Relaxed structures: P42/mnm Bi2MgO6(110) on Pm-3m SrTiO3(110)

1 cell of Bi2MgO6(110) on 3 of SrTiO3(110), with [1-10] along [1-11]; the film is strained by −1.0% and −2.1% in the plane and +1.0% along its normal. The learned potential PET-MAD placed the film on the substrate, for up to three pairs of terminations. DFT then relaxed up to 6 Å on each side of the interface, with the rest of the substrate held and the rest of the film rigid, and the same atoms of each slab alone.

The interface (28 Bi, 14 Mg, 147 O, 21 Sr and 21 Ti atoms), relaxed in r2SCAN+rVV10:
231
Lattice="3.902 5.5182 0 -7.804 5.5182 0 0 0 56" pbc="T T F"
O -5.85 4.438 6.519
O -1.948 4.438 6.519
O 1.954 4.438 6.519
O 0.002 2.602 7.425
O -3.9 8.12 7.425
O 0.002 8.12 7.425
Ti -1.95 3.034 7.548
Ti 1.952 3.034 7.548
Ti -1.95 8.552 7.548
Sr 0.002 0.075 7.601
Sr -3.901 5.593 7.601
Sr 0.001 5.593 7.601
O -5.852 6.721 8.838
O -1.95 6.721 8.838
O 1.952 6.721 8.838
O -1.952 3.964 9.098
O 1.951 3.964 9.098
O -1.952 9.482 9.098
O -3.902 5.501 10.333
O 0 5.502 10.333
Ti -5.851 5.583 10.325
Ti -1.949 5.583 10.325
Ti 1.953 5.583 10.325
O -3.902 11.02 10.333
Sr -3.901 2.793 10.372
Sr 0.001 2.793 10.372
Sr -3.901 8.312 10.372
O -1.951 1.38 11.718
O -5.853 4.139 11.718
O -1.951 4.139 11.718
O 1.951 4.139 11.718
O -5.853 6.898 11.718
O -1.951 6.898 11.718
Sr 0 0 13.098
O -3.902 2.759 13.098
Ti -1.951 2.759 13.098
O 0 2.759 13.098
Ti 1.951 2.759 13.098
Sr -3.902 5.518 13.098
Sr 0 5.518 13.098
O -3.902 8.277 13.098
Ti -1.951 8.277 13.098
O -1.951 1.38 14.477
O -5.853 4.139 14.477
O -1.951 4.139 14.477
O 1.951 4.139 14.477
O -5.853 6.898 14.477
O -1.951 6.898 14.477
O 0 0 15.857
Sr -3.902 2.759 15.857
Sr 0 2.759 15.857
Ti -5.853 5.518 15.857
O -3.902 5.518 15.857
Ti -1.951 5.518 15.857
O 0 5.518 15.857
Ti 1.951 5.518 15.857
Sr -3.902 8.277 15.857
O -1.951 1.38 17.236
O -5.853 4.139 17.236
O -1.951 4.139 17.236
O 1.951 4.139 17.236
O -5.853 6.898 17.236
O -1.951 6.898 17.236
Sr 0 0 18.616
O -3.902 2.759 18.616
Ti -1.951 2.759 18.616
O 0 2.759 18.616
Ti 1.951 2.759 18.616
Sr -3.902 5.518 18.616
Sr 0 5.518 18.616
O -3.902 8.277 18.616
Ti -1.951 8.277 18.616
O 1.935 4.154 19.945
O -1.957 1.392 19.987
O -1.943 4.117 20.004
O -5.836 6.912 20.049
O -1.985 6.886 20.003
O -1.941 9.634 20.004
Sr -0.031 2.768 21.343
O -0.018 5.538 21.304
O 3.888 5.501 21.309
Ti 1.939 5.574 21.318
Sr -3.863 8.264 21.343
Sr -3.892 2.774 21.422
Ti -5.82 5.511 21.396
O -3.888 5.461 21.374
Ti -1.928 5.522 21.375
O 1.819 4.079 22.635
O -1.906 4.099 22.774
O -1.937 6.845 22.789
O 1.923 6.797 22.775
O -1.992 9.617 22.774
O -5.791 6.698 22.893
Sr -3.951 10.943 23.847
O -0.025 2.434 23.981
Ti 1.963 2.871 23.996
O -0.035 8.284 24.015
O -3.949 8.379 23.951
Sr -3.874 5.4 24.092
Sr 0.129 5.695 24.101
Ti -1.769 2.878 24.247
Ti -1.945 8.232 24.167
O 1.776 3.909 25.387
O -1.356 4.317 25.376
O -2.449 6.882 25.396
O -5.356 3.967 25.806
O -2.471 1.846 25.859
O 0.051 0.325 26.117
O -5.186 6.652 26.948
Mg -3.897 2.99 27.232
Mg 1.968 3.149 27.309
O -0.044 2.788 27.441
Bi -0.798 4.69 27.445
O -2.901 4.774 27.445
Bi -6.389 4.938 27.363
Bi -3.121 6.874 27.387
O -3.804 8.807 27.404
Bi -1.336 1.121 27.461
O -1.026 6.785 27.584
O 1.277 5.036 27.712
O -2.539 2.306 28.677
O -5.185 3.874 28.66
O 0.079 0.276 28.763
O 1.942 2.977 29.438
O -0.819 4.726 29.532
O -3.264 6.712 29.471
O 1.841 5.636 30.721
Mg -0.008 0.254 30.816
Bi -2.591 2.13 30.795
Bi -5.231 3.926 30.8
Bi 0.629 3.941 30.786
Mg -1.977 5.782 30.819
O -5.772 5.921 30.781
O -0.773 7.428 30.77
Bi -4.566 7.615 30.814
O -3.387 9.329 30.82
O -0.528 2.208 30.864
O -3.168 4.134 30.858
O -0.685 4.859 32.132
O -3.24 6.712 32.13
O 1.939 3.027 32.16
O -0.015 0.266 32.879
O -2.64 2.097 32.908
O -5.191 3.954 32.907
Bi -1.32 1.192 34.243
O -0.091 2.871 34.243
Mg -3.916 3.026 34.242
Mg 1.938 3.027 34.242
O -2.745 4.685 34.24
Bi -6.512 4.858 34.241
Bi -0.656 4.858 34.243
O 1.408 4.994 34.246
O -5.337 6.574 34.24
Bi -3.272 6.708 34.241
O -1.184 6.88 34.242
O -3.837 8.695 34.241
O -0.012 0.268 35.606
O -2.636 2.1 35.578
O -5.191 3.953 35.575
O 1.936 3.025 36.324
O -0.689 4.856 36.354
O -3.24 6.713 36.352
Mg -0.013 0.268 37.687
Bi -2.607 2.099 37.688
O -0.543 2.234 37.692
Bi -5.223 3.949 37.687
Bi 0.631 3.951 37.688
O -3.135 4.121 37.687
O 1.86 5.63 37.688
Mg -1.965 5.785 37.688
O -5.788 5.936 37.687
O -0.794 7.444 37.685
Bi -4.561 7.617 37.687
O -3.386 9.333 37.686
O -0.685 4.859 39.023
O -3.24 6.712 39.021
O 1.939 3.027 39.051
O -0.015 0.266 39.769
O -2.64 2.097 39.799
O -5.191 3.954 39.798
Bi -1.32 1.192 41.134
O -0.091 2.871 41.134
Mg -3.916 3.026 41.133
Mg 1.938 3.027 41.133
O -2.745 4.685 41.131
Bi -6.512 4.858 41.132
Bi -0.656 4.858 41.134
O 1.408 4.994 41.137
O -5.337 6.574 41.131
Bi -3.272 6.708 41.132
O -1.184 6.88 41.133
O -3.837 8.695 41.132
O -0.012 0.268 42.497
O -2.636 2.1 42.469
O -5.191 3.953 42.466
O 1.936 3.025 43.215
O -0.689 4.856 43.245
O -3.24 6.713 43.243
Bi 0.635 3.945 44.53
Mg -1.967 5.783 44.517
Bi -4.564 7.622 44.53
Mg -0.015 0.265 44.639
Bi -2.609 2.099 44.602
O -0.525 2.233 44.615
Bi -5.224 3.945 44.6
O -3.136 4.129 44.573
O 1.86 5.608 44.594
O -5.788 5.957 44.612
O -0.794 7.433 44.556
O -3.405 9.333 44.591
O 1.943 3.033 45.911
O -0.695 4.894 45.883
O -3.223 6.686 45.883
O -2.628 2.087 46.7
O -5.228 3.924 46.699
O -0.026 0.245 46.776
Mg 1.932 3.017 47.889
Bi -0.646 4.84 47.91
Bi -3.295 6.707 47.91
Mg -3.925 3.012 48.149
Bi -1.336 1.186 48.184
O -0.059 2.892 48.175
Bi -6.508 4.841 48.182
O 1.38 4.928 48.214
O -5.328 6.615 48.161
O -3.883 8.648 48.22
O -2.727 4.7 48.285
O -1.22 6.84 48.315
O -2.627 2.103 49.37
O -5.205 3.945 49.37
O -0.013 0.262 49.479

The strained slab of P42/mnm Bi2MgO6(110) alone (28 Bi, 14 Mg and 84 O atoms), relaxed in r2SCAN+rVV10:
126
Lattice="3.902 5.5182 0 -7.804 5.5182 0 0 0 38.4" pbc="T T F"
O -0.023 0.277 7.386
O -2.648 2.134 7.529
O -5.2 3.942 7.529
O -2.732 4.722 8.638
O -1.219 6.864 8.632
Bi -1.344 1.208 8.683
O -0.067 2.913 8.721
Bi -6.509 4.86 8.683
O 1.375 4.954 8.71
O -5.329 6.633 8.723
O -3.884 8.672 8.708
Mg -3.927 3.034 8.775
Mg 1.927 3.035 8.991
Bi -0.652 4.858 8.976
Bi -3.3 6.729 8.975
O -0.027 0.272 10.095
O -2.623 2.111 10.204
O -5.232 3.955 10.204
O 1.929 3.039 10.975
O -0.705 4.9 11.004
O -3.241 6.695 11.003
Mg -0.023 0.278 12.223
Bi -2.619 2.113 12.283
O -0.533 2.248 12.3
Bi -5.232 3.961 12.282
O -3.143 4.143 12.328
O 1.85 5.62 12.301
O -5.797 5.973 12.297
O -0.804 7.449 12.332
O -3.415 9.346 12.302
Bi 0.625 3.958 12.354
Mg -1.973 5.796 12.369
Bi -4.573 7.636 12.353
O -0.695 4.872 13.645
O -3.249 6.725 13.643
O 1.93 3.04 13.673
O -0.024 0.279 14.391
O -2.649 2.11 14.421
O -5.201 3.967 14.419
Bi -1.33 1.205 15.755
O -0.1 2.884 15.756
Mg -3.925 3.039 15.755
Mg 1.929 3.04 15.754
O -2.755 4.698 15.752
Bi -6.521 4.871 15.754
Bi -0.665 4.871 15.755
O 1.399 5.007 15.759
O -5.346 6.587 15.753
Bi -3.281 6.721 15.754
O -1.193 6.893 15.754
O -3.846 8.709 15.754
O -0.021 0.281 17.118
O -2.646 2.113 17.09
O -5.2 3.966 17.088
O 1.927 3.038 17.837
O -0.698 4.869 17.866
O -3.25 6.726 17.865
Mg -0.022 0.281 19.2
Bi -2.616 2.112 19.201
O -0.552 2.247 19.204
Bi -5.232 3.962 19.199
Bi 0.621 3.964 19.201
O -3.144 4.134 19.2
O 1.851 5.643 19.201
Mg -1.974 5.798 19.2
O -5.797 5.949 19.199
O -0.804 7.457 19.198
Bi -4.57 7.63 19.199
O -3.395 9.346 19.198
O -0.695 4.872 20.536
O -3.249 6.725 20.534
O 1.93 3.04 20.564
O -0.024 0.279 21.282
O -2.649 2.11 21.312
O -5.201 3.967 21.31
Bi -1.33 1.205 22.646
O -0.1 2.884 22.646
Mg -3.925 3.039 22.646
Mg 1.929 3.04 22.645
O -2.755 4.698 22.643
Bi -6.521 4.871 22.645
Bi -0.665 4.871 22.646
O 1.399 5.007 22.65
O -5.346 6.587 22.644
Bi -3.281 6.721 22.645
O -1.193 6.893 22.645
O -3.846 8.709 22.645
O -0.021 0.281 24.009
O -2.646 2.113 23.981
O -5.2 3.966 23.979
O 1.927 3.038 24.727
O -0.698 4.869 24.757
O -3.25 6.726 24.756
Bi 0.626 3.958 26.043
Mg -1.976 5.796 26.03
Bi -4.574 7.635 26.042
Bi -2.618 2.112 26.115
O -0.534 2.246 26.128
Bi -5.233 3.958 26.113
O -3.145 4.142 26.085
O 1.851 5.621 26.106
O -5.797 5.97 26.125
O -0.804 7.446 26.068
O -3.414 9.346 26.104
Mg -0.024 0.278 26.151
O 1.934 3.045 27.423
O -0.704 4.907 27.396
O -3.232 6.699 27.395
O -2.637 2.1 28.213
O -5.237 3.937 28.211
O -0.036 0.258 28.288
Mg 1.923 3.03 29.401
Bi -0.655 4.853 29.423
Bi -3.304 6.72 29.422
Bi -1.345 1.199 29.696
O -0.068 2.905 29.688
Mg -3.935 3.025 29.661
Bi -6.517 4.854 29.695
O 1.371 4.941 29.727
O -5.337 6.628 29.674
O -3.892 8.661 29.733
O -2.736 4.713 29.798
O -1.229 6.853 29.828
O -2.636 2.116 30.883
O -5.214 3.958 30.882
O -0.022 0.275 30.992
